Relaxed crystal structures

CsRb3Au4 (Pm-3m), relaxed in PBE:
{"group": "Pm-3m", "cell": {"a": 7.211}, "sites": [["Cs", "1a", 0, 0, 0], ["Rb", "3c", 0, 0.5, 0.5], ["Au", "1b", 0.5, 0.5, 0.5], ["Au", "3d", 0.5, 0, 0]]}

CsRb2KAu4 (P4/mmm), relaxed in PBE:
{"group": "P4/mmm", "cell": {"a": 7.145, "c": 7.145}, "sites": [["Cs", "1a", 0, 0, 0], ["K", "1c", 0.5, 0.5, 0], ["Rb", "2e", 0, 0.5, 0.5], ["Au", "1b", 0, 0, 0.5], ["Au", "1d", 0.5, 0.5, 0.5], ["Au", "2f", 0, 0.5, 0]]}
